Relaxed structures: amorphous Si54Zn34Ge12 oxide

A learned potential made each cell by melting and quenching, and DFT then relaxed it at 0 K.

A cell of the glass, with its volume free (Ge5O63Si20Zn13), relaxed in r2SCAN+rVV10:
101
Lattice="11.0348 0 0 0 11.0348 0 0 0 11.0348" pbc="T T T"
Si 2.553 4.491 0.092
Ge 3.063 7.554 0.111
Zn 8.589 7.651 0.128
Si 9.248 10.708 0.363
O 4.27 1.185 0.558
O 8.652 1.178 0.621
O 9.367 3.778 0.79
O 1.349 7.915 0.806
O 3.846 3.858 0.857
O 6.241 5.929 0.851
O 1.266 4.361 1.115
Zn 10.992 6.531 1.369
O 3.333 9.746 1.383
Si 3.941 2.393 1.575
Si 9.243 2.367 1.564
O 3.632 6.935 1.803
O 9.782 10.212 1.81
O 10.787 1.952 1.927
O 9.402 7.659 1.923
Ge 5.386 6.902 2.048
O 2.487 2.104 2.31
Ge 1.018 3.061 2.323
O 5.988 8.523 2.27
O 5.079 2.392 2.721
Zn 2.121 7.752 2.72
Si 9.466 9.003 2.833
O 8.323 2.614 2.871
O 6.1 10.954 3.013
O 0.916 6.325 3.062
Zn 3.422 10.512 3.053
Si 6.502 9.457 3.503
O 5.529 6.208 3.637
O 8.081 9.244 3.631
Si 5.459 1.225 3.785
O 0.508 3.842 3.791
O 10.686 8.982 3.917
O 2.347 9.144 3.943
Si 0.839 5.352 4.34
O 4.09 0.597 4.416
O 9.014 0.619 4.415
Si 8.199 1.969 4.365
Si 0.973 9.521 4.699
O 6.612 1.779 4.754
O 8.327 6.783 4.778
O 0.946 0.089 4.935
Ge 6.674 6.201 4.92
O 5.749 9.121 4.923
O 2.225 5.321 5.184
O 6.7 4.519 5.292
O 10.725 5.878 5.326
O 8.786 2.972 5.525
Zn 10.18 0.282 5.733
Zn 2.601 0.923 5.686
O 2.641 2.755 5.79
Si 9.395 6.457 5.991
O 0.956 8.756 6.138
Si 7.837 4.011 6.321
Si 2.587 4.217 6.35
O 6.106 7.012 6.381
Si 5.642 8.634 6.505
O 8.721 5.262 6.865
O 9.698 7.746 6.927
O 3.959 4.678 7.093
O 4.126 8.247 7.098
Si 10.841 8.836 7.324
O 10.245 10.373 7.37
O 2.58 10.976 7.427
O 7.026 3.35 7.546
O 1.36 4.364 7.471
O 6.52 9.461 7.519
Zn 4.562 6.39 7.628
Zn 2.611 9.082 7.966
O 1.082 1.876 8.414
Zn 4.926 3.644 8.501
Si 2.58 1.063 8.603
O 3.957 1.908 8.567
O 0.683 8.538 8.631
Zn 10.286 0.732 8.804
O 8.797 1.853 8.815
Si 1.073 3.502 8.786
Si 7.714 2.991 9.015
O 5.352 5.497 9.211
Zn 6.724 9.268 9.412
O 10.792 3.936 9.561
O 8.272 4.422 9.571
O 6.347 2.757 9.847
O 2.304 3.555 9.84
Zn 5.447 1.19 9.862
O 7.217 7.351 9.854
O 2.822 8.968 10.017
O 5.181 10.391 9.986
O 2.345 0.357 10.053
Si 5.933 6.493 10.34
Si 9.605 4.609 10.446
Zn 0.819 9.303 10.45
O 10.577 10.759 10.434
O 2.657 5.956 10.488
O 4.813 7.64 10.671
O 9.925 6.139 10.831
O 8.199 9.653 10.758
Ge 3.667 10.507 10.894

A cell of the glass, with its volume free (Ge4O63Si21Zn13), relaxed in r2SCAN+rVV10:
101
Lattice="11.0149 0 0 0 11.0149 0 0 0 11.0149" pbc="T T T"
O 1.106 2.343 0.172
O 10.187 9.009 0.2
O 10.686 5.288 0.433
O 8.456 0.894 0.574
Ge 10.315 1.716 0.569
O 4.796 5.506 0.632
O 3.605 3.191 0.806
O 2.204 5.9 0.812
O 1.586 9.4 0.92
Si 3.645 6.576 1.041
Zn 2.573 0.125 1.058
O 5.972 8.924 1.331
Si 2.142 2.809 1.361
O 9.686 3.094 1.51
Si 0.855 5.375 1.508
O 6.148 0.386 1.919
O 10.818 0.646 1.893
Si 7.775 0.475 1.988
Zn 10.32 9.821 2.138
O 1.329 3.972 2.168
O 3.699 10.15 2.273
O 2.328 1.576 2.382
Si 5.276 10.106 2.372
O 3.739 7.186 2.538
O 8.391 10.021 2.487
Zn 2.395 8.633 2.56
O 0.419 6.395 2.675
Si 9.105 2.88 2.994
O 8.111 1.617 3.081
Zn 7.282 8.638 3.166
O 0.714 9.334 3.364
Zn 0.694 1.506 3.475
O 8.508 4.212 3.724
O 5.698 9.633 3.847
O 10.291 2.721 4.148
O 6.863 7.07 4.125
Zn 4.836 6.393 4.207
Si 10.991 6.555 4.224
O 9.59 7.415 4.184
O 4.234 4.605 4.479
O 1.087 0.341 4.974
O 10.82 5.121 4.965
O 1.074 7.45 4.994
Si 9.509 4.122 5.072
Ge 0.84 9.418 5.111
Ge 8.204 7.097 5.245
Zn 4.373 9.449 5.284
O 2.475 2.712 5.476
O 4.311 7.587 5.589
O 4.034 0.421 5.707
Si 3.75 3.752 5.723
O 8.535 5.53 5.909
Ge 2.331 1.032 6.024
O 2.364 9.407 6.013
O 6.632 0.824 6.126
O 8.999 3.201 6.348
Zn 2.618 7.166 6.252
O 8.147 8.436 6.393
O 10.588 9.479 6.352
O 4.889 2.82 6.45
Si 5.201 1.23 6.617
Zn 8.185 1.511 6.933
O 3.268 4.817 6.903
Zn 7.713 4.427 7.175
Si 9.232 9.341 7.249
O 1.91 0.695 7.659
O 1.292 7.42 7.655
O 8.737 10.794 7.747
Zn 1.733 9.511 7.847
O 4.81 0.769 8.145
Si 3.316 5.149 8.48
O 3.948 6.665 8.524
O 6.636 4.623 8.587
O 9.512 8.502 8.647
O 3.761 9.355 8.805
O 7.595 2.155 8.87
O 10.322 5.78 8.892
Si 0.789 6.484 8.857
O 1.797 5.225 9.015
Zn 1.213 1.052 9.443
O 4.077 4.127 9.439
O 0.887 10.004 9.448
Si 4.239 10.907 9.353
Si 4.274 7.913 9.459
Zn 8.506 0.58 9.588
Si 7.221 3.54 9.635
O 5.867 8.033 9.735
O 10.315 1.282 9.886
O 3.081 0.557 10.238
O 0.878 7.448 10.169
Si 9.052 8.389 10.187
O 8.597 4.21 10.258
Si 9.556 5.487 10.315
O 5.498 10.561 10.337
O 7.845 9.439 10.465
O 8.716 6.876 10.628
Si 0.749 8.975 10.651
Si 6.275 9.219 10.761
O 6.13 3.343 10.85
O 3.65 7.785 10.944
Si 4.669 4.025 10.951

A cell of the glass, with its volume free (Ge5O63Si20Zn13), relaxed in r2SCAN+rVV10:
101
Lattice="11.3948 0 0 0 11.3948 0 0 0 11.3948" pbc="T T T"
O 7.591 3.151 0.083
Si 3.243 3.97 0.136
O 1.596 3.989 0.159
O 4.009 7.974 0.3
Ge 9.047 4.064 0.472
O 10.404 1.043 0.613
Si 4.01 9.528 0.557
O 11.247 6.468 0.667
O 8.505 5.71 0.823
O 5.431 10.141 1.111
Zn 4.428 6.474 1.266
O 3.898 4.598 1.512
O 2.902 9.992 1.648
Zn 0.535 3.536 1.708
O 0.341 10.517 1.673
O 9.971 3.674 1.873
Si 11.068 0.569 2.012
Si 0.354 6.669 2.166
O 1.235 8.043 2.318
Si 1.501 9.628 2.34
O 0.756 1.716 2.471
O 1.259 5.327 2.642
Ge 5.82 10.532 2.751
O 7.523 10.758 2.93
O 9.998 0.33 3.186
Zn 3.131 4.964 3.256
O 4.186 6.632 3.263
O 4.958 0.545 3.375
O 10.7 6.608 3.412
O 7.909 1.944 3.527
Si 8.461 0.471 3.711
Zn 9.071 3.382 3.682
O 5.217 9.264 3.823
O 1.599 10.173 3.863
Zn 8.96 6.433 4.106
Zn 0.871 2.2 4.359
Zn 0.309 5.148 4.441
O 8.032 7.996 4.372
O 2.319 3.68 4.492
Ge 4.583 7.798 4.47
O 10.85 3.405 4.665
Si 4.738 0.723 4.968
O 8.591 4.803 4.956
O 8.568 0.027 5.295
Si 1.948 10.807 5.264
O 4.287 2.208 5.374
O 3.547 11.106 5.469
O 5.827 7.255 5.633
O 3.277 7.995 5.632
O 1.267 0.838 5.652
Si 3.39 3.508 5.719
O 6.028 0.394 5.837
O 4.215 4.856 5.803
Si 7.306 8.02 5.773
Zn 9.78 4.099 6.218
Si 7.386 11.067 6.323
O 0.333 5.47 6.379
O 7.077 9.489 6.37
O 1.543 9.795 6.452
Si 2.536 8.612 6.941
Zn 5.029 5.989 6.969
O 8.014 7.133 6.952
O 2.566 3.09 7.092
Zn 2.394 1.162 7.211
Zn 0.996 3.91 7.634
O 1.633 7.477 7.591
Si 0.425 6.447 7.688
O 7.717 0.203 7.816
O 10.576 3.303 7.782
O 10.421 7.174 7.965
O 3.497 9.191 8.085
Si 8.861 7.39 8.291
O 3.312 0.453 8.614
O 8.219 3.137 8.715
O 5.097 6.648 8.65
O 8.682 8.89 8.849
O 5.595 10.445 8.797
O 0.812 5.41 8.88
Si 4 10.427 8.978
Si 9.763 2.888 9.123
Si 6.813 0.041 9.155
O 5.839 4.237 9.354
O 8.375 6.334 9.441
O 10.019 1.35 9.5
O 6.174 1.441 9.652
Ge 6.901 2.989 9.864
Si 5.152 5.627 9.861
O 0.982 0.449 10.267
Si 8.743 9.594 10.316
O 10.131 3.891 10.422
O 7.677 10.802 10.357
Zn 2.685 1.114 10.51
O 3.713 5.168 10.471
O 10.198 10.262 10.52
Si 10.823 0.39 10.56
O 3.648 10.351 10.575
Zn 0.491 5.377 10.716
Ge 7.789 6.769 11.042
O 6.069 6.274 11.116
O 3.723 2.494 11.151
O 8.264 8.422 11.377

A cell of the glass, with its volume free (Ge4O63Si21Zn13), relaxed in r2SCAN+rVV10:
101
Lattice="11.0775 0 0 0 11.0775 0 0 0 11.0775" pbc="T T T"
Si 9.841 8.786 0.136
O 1.112 2.943 0.201
O 6.351 3.1 0.167
Si 8.911 4.406 0.344
O 3.765 8.355 0.274
O 7.645 5.356 0.505
Si 0.337 6.215 0.579
O 5.468 0.696 0.747
Si 5.11 2.295 0.696
Si 6.059 5.617 0.744
O 10.972 7.755 0.697
O 6.094 7.307 0.818
O 9.173 9.592 1.369
Si 4.801 8.119 1.486
O 9.438 3.628 1.654
Zn 1.321 3.797 1.953
O 0.469 5.641 2.115
O 5.65 5.136 2.25
O 5.492 9.392 2.209
Ge 5.152 0.014 2.321
O 4.802 2.682 2.25
O 3.428 0.347 2.48
O 3.002 4.557 2.63
O 4.063 7.382 2.747
Si 4.559 4.142 2.894
Zn 2.411 6.384 2.86
Si 9.468 9.188 2.935
O 0.018 9.338 3.091
Si 9.644 3.295 3.208
O 9.046 7.697 3.283
O 0.177 3.231 3.482
O 8.964 1.891 3.574
Zn 10.448 6.487 3.596
O 6.193 0.443 3.668
O 2.502 9.42 3.893
O 8.826 10.328 3.913
O 8.926 4.549 3.98
Ge 2.875 0.156 4.139
O 1.229 7.168 4.148
Si 1.053 8.776 4.183
Zn 4.154 8.496 4.439
O 1.154 0.449 4.51
O 4.803 4.027 4.508
Si 8.896 0.676 4.644
O 3.059 2.05 4.603
Zn 1.083 2.382 4.943
O 4.331 10.618 5.013
Si 5.868 0.29 5.306
Si 4.221 2.827 5.424
O 7.574 0.878 5.578
Si 9.011 5.004 5.552
O 10.231 6.065 5.57
O 10.136 0.847 5.687
O 0.54 9.135 5.692
O 5.369 1.792 5.893
O 7.606 5.501 6.148
O 3.952 7.669 6.061
Ge 0.388 10.847 6.178
O 9.434 3.596 6.317
O 1.015 3.604 6.624
O 6.059 10.391 6.662
O 1.944 0.524 6.819
O 3.619 3.372 6.811
Zn 7.22 2.169 6.951
Zn 0.379 6.635 6.964
O 2.496 5.735 7.17
O 5.231 5.686 7.325
Si 3.944 6.688 7.28
Si 10.593 3.643 7.479
Si 2.369 4.128 7.451
Si 6.795 5.332 7.578
O 10.787 10.438 7.771
O 6.945 3.745 7.96
O 10.6 5.119 8.14
Si 5.885 10.717 8.244
Ge 2.493 0.112 8.404
O 10.596 2.331 8.35
O 11.037 7.788 8.446
O 6.707 1.008 8.557
O 4.224 10.922 8.594
O 7.499 6.309 8.677
O 3.781 7.355 8.736
Si 0.254 9.343 8.818
O 1.912 9.603 8.923
O 2.308 3.774 9.018
Zn 9.496 6.48 9.127
O 6.077 9.409 9.195
O 1.963 1.222 9.614
Zn 7.101 2.634 9.616
Zn 4.074 9.054 9.597
Zn 6.953 7.84 9.867
Zn 10.636 2.559 10.186
Si 2.344 2.671 10.227
O 10.66 9.788 10.231
O 8.862 3.269 10.28
O 8.796 7.94 10.327
Zn 3.421 6.395 10.42
O 4.965 5.345 10.702
O 3.762 2.602 10.927
O 10.139 5.418 10.943
O 1.706 5.926 10.939

A cell of the glass, with its volume free (Ge5O62Si20Zn12), relaxed in r2SCAN+rVV10:
99
Lattice="10.869 0 0 0 10.869 0 0 0 10.869" pbc="T T T"
Zn 1.109 1.58 0.082
Si 1.039 6.09 0.104
O 2.642 0.688 0.294
Si 7.451 3.962 0.324
Si 10.431 8.507 0.338
O 10.729 10.086 0.499
O 10.499 5.484 0.626
O 8.279 0.293 0.736
Si 4.733 2.802 0.768
O 5.99 3.774 1.037
Zn 10.362 3.482 1.178
O 2.172 5.798 1.246
Si 5.139 8.465 1.156
Si 9.75 0.194 1.411
O 6.57 9.207 1.391
O 4.045 9.675 1.447
Si 3.527 0.327 1.549
O 4.971 1.278 1.468
O 10.553 1.576 1.53
O 3.491 3.494 1.523
O 8.556 4.278 1.536
O 9.608 7.784 1.503
Ge 9.184 6.065 1.842
Zn 6.715 0.234 2.002
O 4.654 7.235 2.028
Si 2.51 4.527 2.285
O 1.129 3.694 2.515
O 7.568 6.554 2.474
Zn 2.863 7.33 2.532
O 9.611 10.232 2.763
O 2.803 0.744 2.951
O 10.166 5.724 3.282
O 1.842 8.538 3.452
O 3.046 5.31 3.569
O 7.252 10.773 3.832
Si 7.466 7.105 3.994
Si 8.666 9.979 4.03
Zn 0.649 3.166 4.243
O 8.4 8.392 4.294
Si 3.099 0.935 4.55
O 6.005 7.336 4.588
Zn 4.27 6.225 4.727
O 4.519 1.526 4.83
Si 9.695 5.417 4.791
O 7.442 2.629 4.933
O 8.07 5.764 4.86
Si 2.308 8.853 4.947
Zn 6.674 4.261 5.014
O 1.864 1.976 5.249
O 10.031 3.876 5.186
O 9.649 10.545 5.176
Zn 6.351 1.087 5.266
O 2.729 10.401 5.266
O 3.625 7.969 5.367
Zn 5.348 8.763 5.713
O 10.341 6.467 5.804
O 5.142 4.919 5.854
O 1.118 8.521 6.005
Zn 8.617 2.8 6.416
O 6.02 10.384 6.437
Si 0.633 7.15 6.668
Si 9.61 10.86 6.746
O 1.829 6.072 6.822
O 8.286 0.868 6.987
Ge 1.427 1.88 7.03
O 0.206 0.635 7.167
O 7.275 4.419 7.484
O 9.395 9.472 7.53
O 0.852 3.441 7.583
Ge 5.374 4.493 7.562
O 5.404 2.667 7.72
O 2.805 1.608 8.026
O 5.385 8.618 7.985
O 3.651 4.392 8.12
O 8.21 7.135 8.074
O 0.035 7.495 8.137
Si 5.901 10.191 8.05
O 9.368 2.619 8.188
Ge 2.589 5.715 8.343
Si 9.444 8.135 8.37
O 5.681 6.049 8.54
Si 4.306 1.851 8.622
Ge 8.098 5.463 8.643
O 4.82 0.315 8.723
Si 10.521 3.568 8.733
O 9.825 5.047 8.72
O 3.339 7.198 8.899
Zn 7.967 1.426 8.954
Si 4.939 7.416 9.001
O 7.197 10.374 9.013
O 1.471 5.339 9.624
O 9.312 8.49 9.972
O 4.371 2.56 10.09
O 0.185 3.018 10.174
O 7.718 2.664 10.347
O 7.56 5.362 10.322
O 5.311 8.008 10.45
Zn 7.601 9.508 10.662
O 0.919 7.706 10.848

A cell of the glass, with its volume free (Ge4O61Si20Zn13), relaxed in r2SCAN+rVV10:
98
Lattice="11.0402 0 0 0 11.0402 0 0 0 11.0402" pbc="T T T"
Ge 2.97 7.093 0.026
O 2.909 5.343 0.13
Si 6.029 6.659 0.073
Si 8.32 3.632 0.204
Si 4.118 4.263 0.302
O 0.485 9.22 0.389
Zn 5.048 9.657 0.538
O 9.622 2.885 0.745
O 3.886 0.171 1.083
O 0.266 0.959 1.076
O 8.901 0.465 1.171
O 7.971 4.767 1.272
Si 8.314 9.923 1.328
O 6.697 10.241 1.281
Zn 6.987 1.21 1.374
O 2.526 7.989 1.411
O 6.697 6.956 1.505
O 4.317 3.795 1.827
Si 1.038 8.63 1.832
Si 9.928 1.745 1.877
Si 7.461 5.795 2.398
O 0.163 7.536 2.54
Si 4.208 0.713 2.572
O 8.905 9.314 2.626
O 5.643 1.481 2.721
O 1.398 9.926 2.751
Zn 1.305 0.831 2.91
O 0.047 2.367 2.975
O 3.032 1.681 3.096
O 8.697 1.877 3.121
Si 4.746 4.5 3.215
O 6.281 5 3.218
O 3.655 5.658 3.434
O 8.601 6.285 3.365
O 4.236 10.402 3.455
O 4.867 7.891 3.617
Zn 9.698 8.01 3.705
Zn 0.209 3.864 4.339
Si 5.122 9.359 4.274
Si 3.886 6.894 4.449
Zn 5.983 2.211 4.464
O 4.647 3.595 4.557
Zn 1.444 9.53 4.625
O 6.624 9.74 4.596
Si 8.939 2.2 4.719
O 2.383 7.453 4.686
Zn 3.095 2.367 4.918
O 1.538 0.328 5.034
O 9.302 3.761 4.962
O 0.277 5.677 5.139
Zn 9.22 5.697 5.133
O 0.133 8.368 5.32
O 10.086 1.297 5.461
O 7.535 1.763 5.466
O 1.318 2.786 5.586
Si 1.023 7.049 5.566
O 8.79 7.549 5.648
O 4.288 9.173 5.706
O 4.755 1.192 5.784
Zn 6.741 0.046 5.857
Si 0.611 1.332 5.888
O 4.598 6.483 5.873
Zn 4.929 4.859 6.772
Ge 5.191 8.381 6.976
O 1.622 7.044 7.113
O 6.662 7.51 7.225
Si 8.305 7.663 7.151
Si 4.427 1.753 7.263
O 4.031 3.286 7.278
O 0.722 0.896 7.456
O 5.987 10.053 7.451
O 8.775 6.211 7.797
O 1.899 9.559 7.912
O 3.3 0.822 7.986
Si 1.868 0.096 8.242
O 5.775 1.485 8.246
O 6.322 4.558 8.192
O 4.007 7.949 8.169
Si 2.37 8.014 8.166
O 8.791 8.869 8.154
Si 6.093 10.967 8.794
Ge 7.649 5.484 8.891
O 7.625 10.957 9.266
Zn 5.955 3.11 9.476
Si 8.826 9.853 9.455
O 10.219 10.702 9.493
O 2.033 7.526 9.675
O 8.58 4.319 9.796
O 1.759 0.313 9.884
O 7.065 6.822 9.897
O 4.967 10.653 9.872
O 4.117 2.964 10.371
Zn 3.611 1.071 10.457
Ge 0.298 10.821 10.834
O 5.449 5.141 10.942
O 8.623 9.173 10.91
O 7.052 2.602 11.034
O 4.72 7.687 11.009
